Relaxed surfaces of Ti3SnO (Cmcm)

Miller indices refer to the conventional cell with roughly a = 3.2 Å, b = 11.2 Å, c = 8.4 Å. A slab's termination, or an adsorbate's site, needn't be the most stable one. Unless it was free, the lattice is the bulk crystal's, which may come from another functional.

A (130) slab with H added as an adsorbate (1 H, 8 O, 8 Sn and 24 Ti atoms), relaxed in r2SCAN with the first 21 atoms held:
41
Lattice="7.3011 0 0 0 8.466 0 0 0 22.9911" pbc="T T F"
Sn 2.334 6.35 5.88
O 5.4 0.022 6.606
O 5.4 4.211 6.606
Ti 0.085 4.655 6.557
Ti 0.085 8.044 6.557
Sn 1.265 2.117 6.672
Ti 5.067 6.35 6.672
Ti 3.411 0.319 7.022
Ti 5.681 2.117 7.017
Ti 3.411 3.914 7.022
Sn 0.184 6.35 8.628
Ti 5.295 4.498 8.747
Ti 5.295 8.201 8.747
Ti 3.003 6.35 8.801
O 3.259 0.016 9.097
O 3.259 4.218 9.097
Ti 3.555 2.117 9.199
Ti 1.228 0.381 9.26
Ti 1.228 3.852 9.26
Sn 6.422 2.117 9.626
Sn 5.426 6.35 10.866
Ti 3.305 4.607 11.229
Ti 3.305 8.092 11.229
Ti 0.986 6.35 11.272
O 1.291 4.263 11.416
O 1.291 8.436 11.416
Ti 6.573 0.273 11.747
Ti 1.54 2.117 11.699
Ti 6.573 3.96 11.747
Sn 4.358 2.117 11.845
Ti 1.114 4.641 13.509
Ti 6.173 6.35 13.52
Ti 1.114 8.058 13.509
Sn 3.342 6.35 13.797
O 6.397 0.059 13.857
Ti 4.427 0.441 13.932
Ti 6.81 2.117 13.865
Ti 4.427 3.792 13.932
O 6.397 4.174 13.857
H 0.537 6.35 14.384
Sn 2.186 2.117 14.63

A (130) slab (8 O, 8 Sn and 24 Ti atoms), relaxed in HSE06+D4 with the first 21 atoms held:
40
Lattice="7.3011 0 0 0 8.466 0 0 0 22.9911" pbc="T T F"
Sn 2.334 6.35 5.88
O 5.4 0.022 6.606
O 5.4 4.211 6.606
Ti 0.085 4.655 6.557
Ti 0.085 8.044 6.557
Sn 1.265 2.117 6.672
Ti 5.067 6.35 6.672
Ti 3.411 0.319 7.022
Ti 5.681 2.117 7.017
Ti 3.411 3.914 7.022
Sn 0.184 6.35 8.628
Ti 5.295 4.498 8.747
Ti 5.295 8.201 8.747
Ti 3.003 6.35 8.801
O 3.259 0.016 9.097
O 3.259 4.218 9.097
Ti 3.555 2.117 9.199
Ti 1.228 0.381 9.26
Ti 1.228 3.852 9.26
Sn 6.422 2.117 9.626
Sn 5.426 6.35 10.866
Ti 3.348 4.592 11.209
Ti 3.348 8.107 11.209
Ti 1.017 6.35 11.262
O 1.333 4.259 11.354
O 1.333 8.44 11.354
Ti 1.572 2.117 11.615
Ti 6.619 0.243 11.711
Ti 6.619 3.99 11.711
Sn 4.409 2.117 11.815
Ti 1.174 4.572 13.414
Ti 6.228 6.35 13.432
Ti 1.174 8.127 13.414
Ti 6.846 2.117 13.73
O 6.513 4.253 13.834
Sn 3.346 6.35 13.764
O 6.513 8.446 13.834
Ti 4.546 0.431 13.869
Ti 4.546 3.802 13.869
Sn 2.279 2.117 14.491

A (130) slab with H added as an adsorbate (1 H, 8 O, 8 Sn and 24 Ti atoms), relaxed in HSE06+D4 with the first 21 atoms held:
41
Lattice="7.3011 0 0 0 8.466 0 0 0 22.9911" pbc="T T F"
Sn 2.334 6.35 5.88
O 5.4 0.022 6.606
O 5.4 4.211 6.606
Ti 0.085 4.655 6.557
Ti 0.085 8.044 6.557
Sn 1.265 2.117 6.672
Ti 5.067 6.35 6.672
Ti 3.411 0.319 7.022
Ti 5.681 2.117 7.017
Ti 3.411 3.914 7.022
Sn 0.184 6.35 8.628
Ti 5.295 4.498 8.747
Ti 5.295 8.201 8.747
Ti 3.003 6.35 8.801
O 3.259 0.016 9.097
O 3.259 4.218 9.097
Ti 3.555 2.117 9.199
Ti 1.228 0.381 9.26
Ti 1.228 3.852 9.26
Sn 6.422 2.117 9.626
Sn 5.426 6.35 10.866
Ti 3.349 4.57 11.198
Ti 3.349 8.129 11.198
Ti 1.026 6.35 11.284
O 1.329 4.251 11.355
O 1.329 8.448 11.355
Ti 1.564 2.117 11.611
Ti 6.621 0.242 11.72
Ti 6.62 3.99 11.721
Sn 4.395 2.116 11.801
Ti 1.194 4.545 13.423
Ti 6.237 6.349 13.416
Ti 1.194 8.155 13.422
Sn 3.361 6.35 13.723
Ti 6.862 2.117 13.777
O 6.543 4.3 13.834
O 6.542 8.4 13.834
Ti 4.561 0.46 13.878
Ti 4.56 3.773 13.878
Sn 2.247 2.117 14.501
H 5.241 2.117 14.726
